Relaxed point defects in TiMgCu2O4 (C2/m)

Each is one defect in a periodic cell, named by the atoms that it adds and removes. Nearby atoms may have rearranged, and its site needn't be the most stable one. Unless it was free, the lattice is the bulk crystal's, which may come from another functional.

O in place of one Cu atom (Cu19Mg10O41Ti10, charge -1), loosely relaxed in r2SCAN:
80
Lattice="4.9421 -7.5678 5.1683 4.9421 7.5678 5.1683 -1.62 0 10.4009" pbc="T T T"
O 0.453 -0.006 3.497
Cu 2.23 -3.124 3.987
Cu 2.234 3.114 3.97
O 1.299 -0.007 4.707
Ti 4.87 -1.468 5.119
Ti 4.867 1.452 5.117
Ti -0.587 -0.004 5.252
O 5.842 -6.045 6.112
O 5.838 -3.026 6.137
O 5.841 3.017 6.136
O 5.841 6.038 6.11
Cu 1.903 -1.633 6.464
Cu 1.902 1.63 6.47
O 3.71 -4.525 6.649
O 3.714 4.512 6.649
O 3.715 -1.514 6.667
O 3.716 1.506 6.668
Mg 4.531 -6.004 7.741
Mg 4.527 5.994 7.743
Mg 4.54 -3.013 7.769
Mg 4.561 -0.005 7.762
Mg 4.545 3.004 7.769
O 5.368 -4.525 8.881
O 5.373 -1.511 8.873
O -0.391 -0.003 8.929
O 5.37 1.504 8.879
O 5.367 4.518 8.883
Cu 1.422 -2.998 9.139
Cu 1.418 2.984 9.144
Cu 7.17 -1.548 9.154
Cu 1.418 -0.005 9.18
Cu 7.169 1.536 9.157
O 3.298 -6.083 9.431
O 3.24 -3.019 9.41
O 3.247 -0.008 9.414
O 3.237 3.011 9.408
O 3.296 6.073 9.433
Ti 9.813 -0.009 10.291
Ti 4.091 -4.554 10.365
Ti 4.158 -1.52 10.385
Ti 4.127 1.512 10.37
Ti 4.102 4.547 10.373
O 5.03 -3.016 11.327
O 5.043 -0.004 11.329
O 5.023 3.003 11.323
O 5.006 -5.947 11.417
O 5.006 5.939 11.421
Cu 1.112 -1.548 11.527
Cu 1.11 1.542 11.54
Cu 6.854 -3.066 11.551
Cu 6.867 -0.004 11.578
Cu 6.848 3.055 11.55
O 2.876 -4.509 11.873
O 2.908 -1.507 11.863
O 8.673 -0.005 11.869
O 2.905 1.496 11.871
O 2.875 4.498 11.874
Mg 3.693 -6.046 12.974
Mg 3.738 -3.022 12.973
Mg 3.761 -0.004 12.978
Mg 3.74 3.011 12.973
Mg 3.691 6.036 12.974
O 4.553 -4.543 14.058
O 4.591 -1.531 14.081
O 4.592 1.523 14.082
O 4.555 4.535 14.057
Cu 6.398 -1.491 14.374
Cu 6.399 1.485 14.372
O 2.425 -6.058 14.616
O 2.436 -3.03 14.613
O 2.475 -0.006 14.615
O 2.437 3.022 14.61
O 2.426 6.048 14.614
Ti 3.416 -4.512 15.608
Ti 3.42 4.501 15.608
O 4.239 -0.003 16.523
Cu 6.086 -0.005 16.711
Cu 6.027 -3.077 16.782
Cu 6.03 3.059 16.765
O 7.906 -0.005 17.004

O in place of one Cu atom (Cu19Mg10O41Ti10, charge -3), loosely relaxed in r2SCAN:
80
Lattice="4.9421 -7.5678 5.1683 4.9421 7.5678 5.1683 -1.62 0 10.4009" pbc="T T T"
O 0.399 -0.005 3.715
Cu 2.2 -3.14 4.005
Cu 2.202 3.129 3.988
O 4.066 -0.005 4.254
Ti 4.897 -4.527 5.138
Ti 4.886 -1.469 5.135
Ti 4.893 1.451 5.139
Ti 4.888 4.508 5.133
Ti -0.067 -0.001 5.46
O 5.839 -6.054 6.113
O 5.839 6.042 6.111
O 1.513 0.001 6.3
Cu 1.94 -1.918 6.52
Cu 1.94 1.916 6.523
O 3.714 -4.565 6.651
O 3.773 -1.575 6.664
O 3.775 1.566 6.662
O 3.716 4.556 6.654
Mg 4.593 -3.036 7.75
Mg 4.533 -0.005 7.746
Mg 4.597 3.029 7.749
Mg 4.552 -6.086 7.798
Mg 4.551 6.074 7.8
O 5.396 -1.496 8.845
O 5.394 1.489 8.849
O 5.353 -4.51 8.858
O -0.384 -0.005 8.87
O 5.355 4.502 8.86
Cu 1.409 -2.969 9.061
Cu 7.185 -1.517 9.148
Cu 1.429 -0.013 9.146
Cu 7.185 1.505 9.148
Cu 1.404 2.975 9.062
O 3.186 -5.908 9.314
O 3.185 5.89 9.317
O 3.228 -2.933 9.358
O 3.259 -0.005 9.383
O 3.222 2.927 9.352
Ti 3.954 -4.551 10.278
Ti 3.969 4.541 10.284
Ti 4.187 -1.518 10.372
Ti -1.528 -0.009 10.408
Ti 4.155 1.511 10.358
O 5.015 -2.946 11.316
O 5.038 -0.002 11.336
O 5.009 2.934 11.309
O 5.002 -5.68 11.374
O 5.001 5.672 11.38
Cu 1.107 -1.513 11.477
Cu 1.105 1.508 11.493
Cu 6.839 -3.069 11.578
Cu 6.865 -0.006 11.563
Cu 6.835 3.053 11.571
O 2.889 -1.492 11.836
O 8.67 -0.007 11.792
O 2.886 1.482 11.843
O 2.824 -4.469 11.876
O 2.824 4.459 11.879
Mg 3.69 -6.026 12.923
Mg 3.727 -3.013 12.939
Mg 3.733 3.005 12.938
Mg 3.689 6.017 12.923
Mg 3.696 -0.004 12.964
O 4.532 -4.536 14.046
O 4.54 -1.522 14.037
O 4.539 1.515 14.036
O 4.534 4.532 14.053
Cu 6.336 -1.558 14.288
Cu 6.335 1.546 14.288
O 2.441 -6.076 14.586
O 2.406 -3.03 14.589
O 2.406 3.02 14.585
O 2.44 6.065 14.586
O 4.206 -3.07 16.481
O 4.297 -0.004 16.501
O 4.206 3.062 16.482
Cu 6.196 -0.005 16.616
Cu 5.997 -3.133 16.732
Cu 5.998 3.113 16.717
O 8.04 -0.005 16.923

O in place of one Cu atom (Cu19Mg10O41Ti10, charge -2, atomic moments summing to 1 μB), loosely relaxed in r2SCAN:
80
Lattice="4.9421 -7.5678 5.1683 4.9421 7.5678 5.1683 -1.62 0 10.4009" pbc="T T T"
O 0.431 -0.008 3.742
Cu 2.202 -3.14 3.979
Cu 2.207 3.129 3.971
Ti 4.886 -4.527 5.136
Ti 4.901 4.519 5.138
Ti -0.208 -0.003 5.424
O 5.839 -6.044 6.116
O 5.843 6.038 6.115
Cu 1.925 1.842 6.443
Cu 1.919 -1.85 6.468
O 1.427 -0.002 6.459
O 3.755 -1.569 6.648
O 3.757 1.558 6.645
O 3.702 -4.559 6.662
O 3.707 4.545 6.657
Mg 4.594 -3.031 7.742
Mg 4.531 -0.004 7.738
Mg 4.593 3.022 7.742
Mg 4.569 -6.088 7.8
Mg 4.564 6.076 7.801
O 5.392 -1.497 8.839
O 5.388 1.491 8.843
O 5.352 -4.509 8.86
O -0.394 -0.005 8.884
O 5.35 4.501 8.861
Cu 1.402 -2.985 9.096
Cu 7.186 -1.515 9.13
Cu 1.425 -0.015 9.128
Cu 7.182 1.505 9.136
Cu 1.395 2.986 9.116
O 3.223 -2.947 9.348
O 3.217 2.939 9.347
O 3.23 -5.997 9.365
O 3.257 -0.006 9.381
O 3.225 5.979 9.365
Ti 3.948 -4.551 10.264
Ti 3.954 4.54 10.269
Ti 4.18 -1.514 10.363
Ti -1.529 -0.004 10.414
Ti 4.162 1.504 10.356
O 5.008 -5.715 11.339
O 5.023 -2.957 11.301
O 5.049 -0.003 11.325
O 5.015 2.948 11.299
O 5.005 5.707 11.347
Cu 6.844 -3.055 11.543
Cu 1.114 -1.515 11.486
Cu 1.108 1.513 11.502
Cu 6.837 3.043 11.547
Cu 6.875 -0.004 11.558
O 2.9 -1.498 11.833
O 8.677 -0.008 11.807
O 2.896 1.486 11.839
O 2.842 -4.479 11.867
O 2.837 4.47 11.869
Mg 3.701 -6.029 12.931
Mg 3.743 -3.016 12.933
Mg 3.742 3.007 12.933
Mg 3.695 6.02 12.932
Mg 3.711 -0.005 12.957
O 4.558 -1.525 14.043
O 4.562 1.516 14.042
O 4.531 -4.539 14.056
O 4.536 4.531 14.051
Cu 6.359 -1.519 14.33
Cu 6.363 1.509 14.326
O 2.437 -6.07 14.592
O 2.408 -3.025 14.584
O 2.453 -0.005 14.637
O 2.414 3.018 14.583
O 2.439 6.058 14.593
Ti 3.282 -1.461 15.525
Ti 3.284 1.452 15.522
O 4.203 -3.063 16.478
O 4.285 -0.006 16.507
O 4.208 3.052 16.479
Cu 6 -3.111 16.734
Cu 6.167 -0.007 16.655
Cu 6.007 3.093 16.718
O 8.006 -0.005 16.945

O in place of one Mg atom (Cu20Mg9O41Ti10, charge -2), loosely relaxed in r2SCAN:
80
Lattice="4.9421 -7.5678 5.1683 4.9421 7.5678 5.1683 -1.62 0 10.4009" pbc="T T T"
Cu 2.236 -3.011 3.988
O 0.544 -0.195 3.976
Cu 2.26 3.097 4.011
Cu 2.308 -0.069 4.097
O 4.023 -6.068 4.26
Ti 4.889 -1.521 5.117
Ti 4.826 4.576 5.14
Ti 4.978 -4.533 5.232
Ti 4.961 -7.492 5.269
O 5.803 6.031 6.146
O 5.878 0.017 6.155
O 5.857 3.045 6.158
Cu 1.923 -1.526 6.42
Cu 1.923 1.531 6.409
O 3.659 -4.339 6.508
O 3.733 -1.478 6.663
O 3.737 1.512 6.652
O 3.705 4.474 6.694
O 4.296 -6.973 6.978
Mg 4.543 -3.045 7.757
Mg 4.556 -0.001 7.767
Mg 4.545 3.025 7.788
Mg 4.621 6.054 7.837
O 5.35 -1.496 8.872
O -0.403 0.014 8.949
O 5.344 1.515 8.909
O 5.374 4.504 8.892
O 5.422 -4.405 8.969
Cu 7.157 -1.536 9.114
Cu 1.389 3.078 9.128
Cu 1.405 -3.028 9.197
Cu 1.391 0.037 9.159
Cu 7.145 1.515 9.202
O 3.226 -3.021 9.391
O 3.204 0.003 9.353
O 3.211 3.049 9.403
O 3.256 6.041 9.425
O 3.212 -6.069 9.499
Ti 4.156 -4.608 10.286
Ti 3.967 1.512 10.298
Ti 4.132 -1.564 10.379
Ti 4.233 4.556 10.461
O 5.04 -6.033 11.337
O 5.018 -2.969 11.34
O 4.89 0.021 11.299
O 5.008 3.007 11.334
Cu 6.656 -0.088 11.449
O 5.034 5.997 11.424
Cu 1.201 1.586 11.465
Cu 6.826 3.102 11.506
Cu 6.839 -3.067 11.592
Cu 1.063 -1.531 11.594
O 8.365 -0.511 11.686
O 2.908 -4.518 11.853
O 2.861 -1.497 11.858
O 2.93 1.541 11.919
O 2.905 4.532 11.878
Mg 3.717 -3.019 12.943
Mg 3.719 -6.033 12.978
Mg 3.727 0.014 12.974
Mg 3.751 3.034 12.996
Mg 3.737 6.079 13.006
O 4.53 -4.483 14.011
O 4.579 -1.485 14.064
O 4.584 1.525 14.066
O 4.549 4.542 14.112
Cu 6.374 -1.53 14.363
Cu 6.362 1.513 14.415
O 2.44 -2.947 14.555
O 2.495 0.042 14.619
O 2.456 3.012 14.623
O 2.419 6.037 14.571
Ti 9.05 0.019 15.482
Ti 3.466 1.532 15.641
O 4.406 -5.909 16.305
O 4.239 -2.972 16.52
Cu 6.054 -2.989 16.763
Cu 6.08 -0.012 16.777
Cu 6.061 3.061 16.75
O 7.873 -0.01 17.078

O in place of one Ti atom (Cu20Mg10O41Ti9, charge -2, atomic moments summing to 2 μB), loosely relaxed in r2SCAN:
80
Lattice="4.9421 -7.5678 5.1683 4.9421 7.5678 5.1683 -1.62 0 10.4009" pbc="T T T"
O 0.403 -0.005 3.614
Cu 2.25 -3.009 3.961
Cu 2.21 -0.009 3.953
Cu 2.257 3.011 3.96
O 4.03 -0.004 4.236
Ti 4.927 -1.549 5.18
Ti -0.664 -0.005 5.249
O 5.864 -0.004 6.14
O 5.874 2.947 6.142
O 5.896 -5.851 6.225
O 5.89 5.84 6.212
Cu 1.93 -1.499 6.402
Cu 1.935 1.482 6.413
O 3.709 -4.495 6.667
O 3.731 -1.496 6.711
O 3.735 1.487 6.704
O 3.698 4.494 6.672
Mg 4.592 -6.016 7.71
Mg 4.6 6.012 7.703
Mg 4.601 -3.016 7.753
Mg 4.593 -0.001 7.791
Mg 4.59 3.006 7.756
O -0.142 -0.008 8.518
O 5.395 -4.51 8.883
O 5.408 -1.498 8.926
O 5.418 1.488 8.919
O 5.387 4.507 8.884
Cu 1.518 -0.009 9.049
Cu 1.453 -3.067 9.159
Cu 7.207 -1.572 9.217
Cu 7.222 1.559 9.22
Cu 1.463 3.055 9.155
O 3.26 -6.048 9.374
O 3.266 -3.008 9.389
O 3.303 0.001 9.446
O 3.277 2.987 9.396
O 3.249 6.041 9.365
Ti 4.084 -4.552 10.313
Ti 4.053 4.539 10.296
Ti 4.123 -1.52 10.389
Ti 4.197 1.505 10.427
O 7.663 0.021 10.681
O 5.07 -6.021 11.247
O 5.064 6.009 11.239
O 5.034 -3.016 11.322
O 5.045 3.012 11.327
O 4.958 -0.016 11.425
Cu 6.847 -3.123 11.579
Cu 1.098 -1.616 11.638
Cu 1.107 1.601 11.632
Cu 6.859 3.155 11.572
O 2.935 -4.542 11.839
O 2.935 4.533 11.839
O 2.89 -1.541 11.876
O 2.901 1.532 11.862
O 8.435 0.002 11.996
Cu 6.588 -0.087 12.3
Mg 3.793 -6.081 13.006
Mg 3.75 -3.035 12.981
Mg 3.62 -0.004 13
Mg 3.739 3.027 12.983
Mg 3.796 6.067 13
O 4.626 -4.483 14.047
O 4.572 -1.484 14.058
O 4.576 1.476 14.057
O 4.615 4.471 14.051
Cu 6.373 1.465 14.342
O 2.428 -5.749 14.413
Cu 6.361 -1.489 14.357
O 2.416 5.753 14.407
O 2.444 -2.942 14.599
O 2.449 2.933 14.608
Ti 3.35 4.678 15.542
Ti 3.371 -4.682 15.552
Ti 3.347 1.542 15.592
O 4.254 -2.947 16.531
Cu 6.072 -3.013 16.732
Cu 6.065 -0.006 16.709
Cu 6.07 3.018 16.766
O 7.862 -0.007 16.924

O in place of one Ti atom (Cu20Mg10O41Ti9, charge -4), loosely relaxed in r2SCAN:
80
Lattice="4.9421 -7.5678 5.1683 4.9421 7.5678 5.1683 -1.62 0 10.4009" pbc="T T T"
O 0.455 0.006 3.699
Cu 2.28 -3.051 3.954
Cu 2.254 0.032 3.987
Cu 2.238 3.029 3.988
O 4.044 3.032 4.294
Ti 4.681 5.004 5.134
Ti 4.99 1.633 5.232
O 5.846 -2.952 6.144
O 5.918 -5.848 6.212
O 5.839 -0.006 6.16
O 5.902 2.874 6.246
O 5.902 5.821 6.253
Cu 1.916 -1.448 6.386
Cu 1.903 1.465 6.41
O 3.717 -4.543 6.674
O 3.705 -1.5 6.697
O 3.698 1.492 6.714
O 3.688 4.473 6.743
Mg 4.613 -6.077 7.685
Mg 4.524 -3.039 7.744
Mg 4.549 0.006 7.772
Mg 4.561 3.006 7.78
Mg 4.661 5.993 7.791
O -0.217 0.035 8.62
O 5.376 -4.518 8.856
Cu 7.086 -1.6 8.908
O 5.286 -1.503 8.906
O 5.377 1.481 8.917
O 5.416 4.478 8.887
Cu 7.183 1.627 9.027
Cu 1.457 0.021 9.098
Cu 1.471 3.066 9.165
Cu 1.372 -3.02 9.266
O 3.263 -6.045 9.352
O 3.213 -3.042 9.42
O 3.245 0.034 9.446
O 3.287 3.001 9.427
O 3.278 6.018 9.396
Ti 4.021 -1.517 10.343
Ti 4.234 -4.54 10.403
Ti 4.151 1.518 10.411
Ti 4.229 4.528 10.417
O 8.553 -0.752 10.642
O 5.037 -6.057 11.256
O 5.031 -2.999 11.324
O 5.051 6.065 11.266
O 4.974 -0.009 11.364
O 5.06 3.019 11.38
Cu 6.838 -3.077 11.632
Cu 1.11 -1.635 11.639
Cu 1.129 1.62 11.648
Cu 6.874 3.033 11.585
O 2.952 -4.534 11.837
O 2.932 4.499 11.757
O 2.901 -1.507 11.912
Cu 6.703 -0.028 11.919
O 2.922 1.55 11.911
O 8.512 -0.144 12.084
Mg 3.758 -6.076 13.013
Mg 3.748 -3.013 12.993
Mg 3.705 0.028 13.015
Mg 3.846 6.117 12.956
Mg 3.7 3.095 13.06
O 4.624 -4.479 14.038
O 2.271 5.679 13.999
O 4.588 -1.475 14.07
O 4.562 1.538 14.085
O 4.53 4.582 14.115
Cu 6.399 -1.48 14.277
Cu 6.379 1.486 14.268
O 2.386 -5.75 14.45
O 2.466 -2.943 14.604
O 2.446 0.014 14.635
Ti 3.372 -4.681 15.544
Ti 8.981 0.001 15.453
Ti 3.333 -1.517 15.577
Cu 6.05 -3.002 16.782
Cu 6.036 -0.005 16.775
Cu 6.079 3.011 16.856
O 7.844 0.025 16.961

O in place of one Ti atom (Cu20Mg10O41Ti9, charge -3, atomic moments summing to 1 μB), loosely relaxed in r2SCAN:
80
Lattice="4.9421 -7.5678 5.1683 4.9421 7.5678 5.1683 -1.62 0 10.4009" pbc="T T T"
O 0.413 -0.007 3.638
Cu 2.22 -0.008 3.947
Cu 2.261 -3.018 3.955
Cu 2.259 3.016 3.953
O 4.036 -0.003 4.228
Ti 4.937 -1.553 5.182
Ti -0.721 -0.004 5.225
O 5.851 -0.002 6.134
O 5.868 2.95 6.139
O 5.889 -5.873 6.211
O 5.881 5.866 6.201
Cu 1.92 -1.499 6.425
Cu 1.927 1.473 6.431
O 3.719 -4.506 6.664
O 3.724 -1.503 6.697
O 3.731 1.493 6.701
O 3.706 4.505 6.673
Mg 4.609 -6.01 7.722
Mg 4.587 -3.026 7.745
Mg 4.617 6.006 7.716
Mg 4.584 -0.003 7.778
Mg 4.587 3.014 7.752
O -0.155 -0.005 8.536
O 5.395 -4.513 8.879
O 5.379 -1.508 8.896
O 5.401 1.488 8.909
O 5.396 4.508 8.881
Cu 7.19 -1.607 9.047
Cu 1.513 -0.001 9.042
Cu 7.218 1.545 9.114
Cu 1.451 -3.051 9.152
Cu 1.469 3.032 9.15
O 3.258 -6.039 9.389
O 3.266 -3.024 9.396
O 3.298 -0.001 9.436
O 3.284 2.999 9.405
O 3.251 6.025 9.382
Ti 4.116 -4.55 10.337
Ti 4.107 4.534 10.332
Ti 4.136 -1.521 10.373
Ti 4.192 1.499 10.401
O 7.724 0.136 10.848
O 5.056 6.032 11.25
O 5.062 -6.045 11.251
O 5.04 -3.018 11.323
O 5.049 3.01 11.332
O 4.964 -0.024 11.408
Cu 6.856 -3.097 11.573
Cu 1.098 -1.597 11.611
Cu 1.107 1.575 11.602
Cu 6.867 3.126 11.569
O 2.937 -4.543 11.837
O 2.934 4.533 11.84
O 2.893 -1.543 11.864
O 2.904 1.528 11.86
O 8.468 0.01 12.107
Cu 6.58 -0.161 12.321
Mg 3.797 -6.084 13.002
Mg 3.743 -3.034 12.979
Mg 3.626 -0.005 12.989
Mg 3.736 3.023 12.984
Mg 3.785 6.08 13.006
O 4.628 -4.484 14.039
O 4.607 4.485 14.042
O 4.574 -1.485 14.05
O 4.573 1.479 14.054
Cu 6.37 1.491 14.347
O 2.438 -5.77 14.406
Cu 6.361 -1.519 14.367
O 2.409 5.792 14.421
O 2.455 -2.946 14.595
O 2.45 2.945 14.603
Ti 3.359 -4.701 15.535
Ti 3.336 4.706 15.529
Ti 3.343 1.554 15.586
O 4.251 -2.946 16.532
Cu 6.063 -2.989 16.788
Cu 6.043 -0.004 16.762
Cu 6.064 3.005 16.788
O 7.848 -0.007 16.939

Cu in place of one O atom (Cu21Mg10O39Ti10, charge +1), loosely relaxed in r2SCAN:
80
Lattice="4.9421 -7.5678 5.1683 4.9421 7.5678 5.1683 -1.62 0 10.4009" pbc="T T T"
Cu 2.364 0.524 3.329
Cu 2.221 -3.076 3.906
Cu 2.241 3.014 3.958
Cu 1.139 -0.843 4.539
Ti 4.84 -1.477 5.126
Ti 4.897 1.498 5.131
O 5.828 -2.999 6.122
O 5.788 -0.007 6.114
O 5.84 3.012 6.133
O 5.823 6.05 6.103
Cu 1.879 1.345 6.202
O 3.717 -4.523 6.642
O 3.668 1.492 6.613
O 3.698 4.505 6.617
Cu 1.85 -1.584 6.71
O 3.678 -1.522 6.688
Mg 4.571 -6.002 7.73
Mg 4.481 3.001 7.74
Mg 4.475 5.993 7.686
Mg 4.549 -3.015 7.767
Mg 4.528 0.005 7.752
O 5.352 1.529 8.837
O 5.377 -4.532 8.862
O 5.348 -1.501 8.898
O -0.397 0.002 8.925
O 5.344 4.559 8.866
Cu 1.434 -3.003 9.131
Cu 7.155 1.532 9.131
Cu 7.15 -1.502 9.159
Cu 1.407 -0.033 9.17
Cu 1.409 3.073 9.196
O 3.282 -6.092 9.353
O 3.245 -3.052 9.412
O 3.23 0.025 9.407
O 3.229 3.037 9.407
O 3.244 6.095 9.369
Ti 4.006 -1.515 10.304
Ti 9.788 0.003 10.277
Ti 4.05 4.497 10.35
Ti 4.267 -4.517 10.44
Ti 4.246 1.488 10.407
O 4.966 -6.109 11.317
O 5.024 -3.006 11.334
O 5.058 0.003 11.313
O 5.033 3.059 11.31
O 4.987 6.066 11.333
Cu 6.844 -3.017 11.525
Cu 1.12 1.521 11.514
Cu 6.884 0.015 11.573
Cu 6.858 3.049 11.561
Cu 1.072 -1.408 11.68
O 2.906 -4.553 11.826
O 2.919 1.517 11.831
O 2.896 -1.487 11.873
O 8.696 0.02 11.904
O 2.883 4.551 11.864
Mg 3.729 -6.024 13.012
Mg 3.704 -3.011 12.968
Mg 3.796 -0.003 12.964
Mg 3.725 3.027 12.968
Mg 3.736 6.033 12.997
O 4.556 -4.518 14.052
O 4.545 -1.525 14.092
O 4.583 1.528 14.061
O 4.571 4.537 14.053
Cu 6.344 -1.49 14.348
Cu 6.387 1.479 14.299
O 2.411 -6.043 14.613
O 2.408 -3.027 14.599
O 2.448 0.018 14.569
O 2.444 3.037 14.591
O 2.415 6.052 14.614
Ti 3.396 -4.501 15.604
Ti 8.765 0.045 15.617
Ti 3.42 4.523 15.597
O 4.228 -6.033 16.484
Cu 6.027 -2.995 16.747
Cu 5.965 -0.007 16.798
Cu 6.043 3.018 16.768
O 7.75 -0.005 17.16

Cu in place of one O atom (Cu21Mg10O39Ti10, charge +3), loosely relaxed in r2SCAN:
80
Lattice="4.9421 -7.5678 5.1683 4.9421 7.5678 5.1683 -1.62 0 10.4009" pbc="T T T"
Cu 1.724 -0.05 2.214
Cu 2.222 -2.813 3.928
Cu 2.225 2.844 3.933
O 4.036 -6.028 4.234
O 4.037 6.028 4.233
Cu 2.217 0.039 4.54
O 5.793 -0.001 6.117
O 5.824 -6.042 6.19
O 5.819 6.038 6.194
Cu 1.864 -1.514 6.41
Cu 1.868 1.532 6.439
O 3.684 -4.442 6.596
O 3.673 -1.512 6.633
O 3.68 1.512 6.638
O 3.683 4.434 6.595
Mg 4.332 -5.915 7.686
Mg 4.507 0 7.743
Mg 4.309 5.91 7.686
Mg 4.558 -3.003 7.757
Mg 4.558 3.002 7.757
O 5.365 -4.629 8.834
O 5.36 4.638 8.84
O 5.361 -1.506 8.863
O 5.363 1.513 8.862
O -0.403 0.001 8.989
Cu 1.451 -3.079 9.147
Cu 7.159 -1.457 9.146
Cu 1.401 0 9.218
Cu 7.158 1.452 9.154
Cu 1.447 3.067 9.157
O 3.272 -6.145 9.389
O 3.271 -3.082 9.395
O 3.224 0.006 9.402
O 3.267 3.077 9.399
O 3.26 6.137 9.392
Ti 4.107 -1.505 10.33
Ti 9.728 0 10.258
Ti 4.144 1.499 10.348
Ti 4.207 -4.523 10.393
Ti 4.176 4.519 10.382
O 4.996 -6.152 11.315
O 5.036 -3.05 11.307
O 5.02 -0.001 11.3
O 5.037 3.057 11.308
O 4.99 6.152 11.308
Cu 6.838 -3.133 11.52
Cu 1.131 -1.826 11.468
Cu 1.119 1.783 11.534
Cu 6.84 3.134 11.515
Cu 6.845 -0.002 11.591
O 2.931 -4.583 11.835
O 2.905 -1.556 11.826
O 2.903 1.558 11.829
O 2.925 4.583 11.848
O 8.669 0 11.928
Mg 3.706 -0.001 12.933
Mg 3.764 -6.02 13.034
Mg 3.738 -3.023 12.958
Mg 3.741 3.025 12.961
Mg 3.767 6.022 13.034
O 4.582 -4.523 14.077
O 4.562 -1.503 14.061
O 4.568 1.507 14.063
O 4.585 4.524 14.076
Cu 6.361 -1.418 14.323
Cu 6.369 1.414 14.334
O 2.431 -3.016 14.593
O 2.44 0.002 14.565
O 2.433 3.017 14.595
Ti 3.318 -1.498 15.534
Ti 3.32 1.495 15.531
Ti 3.377 -4.478 15.58
Ti 3.381 4.476 15.581
Ti 8.751 -0.002 15.732
O 4.24 -3.001 16.522
O 4.243 3.001 16.521
Cu 6.071 2.997 16.727
Cu 6.065 -3.011 16.753
Cu 5.959 -0.003 16.841
O 7.735 0.002 17.224

Cu in place of one O atom (Cu21Mg10O39Ti10, charge +2, atomic moments summing to 0.7 μB), loosely relaxed in r2SCAN:
80
Lattice="4.9421 -7.5678 5.1683 4.9421 7.5678 5.1683 -1.62 0 10.4009" pbc="T T T"
Cu 2.46 0.552 3.272
Cu 2.225 -3.078 3.901
Cu 2.236 3.013 3.951
O 4.036 -6.043 4.225
O 4.04 6.048 4.226
Cu 1.237 -0.856 4.556
Ti 4.847 -1.493 5.134
O 5.834 -6.032 6.117
O 5.836 -3 6.124
O 5.783 -0.007 6.109
O 5.848 3.009 6.133
O 5.814 6.047 6.13
Cu 1.881 1.344 6.204
O 3.698 -4.491 6.622
O 3.667 1.49 6.609
O 3.689 4.481 6.606
Cu 1.852 -1.579 6.739
O 3.681 -1.524 6.69
Mg 4.475 -5.961 7.703
Mg 4.493 2.998 7.735
Mg 4.421 5.968 7.671
Mg 4.559 -3.013 7.769
Mg 4.529 0.005 7.752
O 5.373 -4.567 8.849
O 5.355 1.533 8.841
O 5.353 -1.503 8.904
O -0.393 0.003 8.942
O 5.353 4.606 8.862
Cu 1.439 -3.019 9.124
Cu 7.158 1.529 9.14
Cu 7.155 -1.5 9.167
Cu 1.411 -0.033 9.178
Cu 1.415 3.084 9.19
O 3.275 -6.114 9.357
O 3.25 -3.065 9.41
O 3.231 0.024 9.408
O 3.236 3.05 9.396
O 3.247 6.108 9.368
Ti 4.01 -1.516 10.303
Ti 9.783 0.003 10.285
Ti 4.041 4.496 10.343
Ti 4.254 -4.521 10.433
Ti 4.245 1.486 10.403
O 4.976 -6.142 11.3
O 5.021 -3.023 11.327
O 5.05 0.001 11.312
O 5.022 3.071 11.303
O 5 6.122 11.299
Cu 6.838 -3.045 11.517
Cu 1.108 1.554 11.485
Cu 6.842 3.077 11.547
Cu 6.873 0.014 11.584
Cu 1.065 -1.414 11.682
O 2.917 -4.572 11.823
O 2.904 1.523 11.826
O 2.889 -1.494 11.868
O 8.685 0.016 11.917
O 2.897 4.579 11.862
Mg 3.743 -6.024 13.026
Mg 3.707 -3.011 12.967
Mg 3.792 -0.009 12.96
Mg 3.721 3.028 12.966
Mg 3.75 6.037 13.014
O 4.563 -4.518 14.057
O 4.546 -1.522 14.094
O 4.575 1.521 14.059
O 4.576 4.535 14.057
Cu 6.345 -1.469 14.343
Cu 6.379 1.454 14.303
O 2.412 -3.031 14.594
O 2.434 0.007 14.576
O 2.439 3.032 14.588
Ti 3.294 1.506 15.538
Ti 3.398 -4.496 15.601
Ti 3.42 4.519 15.595
Ti 8.733 0.032 15.659
Cu 6.036 -2.985 16.747
Cu 5.955 -0.005 16.807
Cu 6.051 2.991 16.768
O 7.734 0.001 17.187
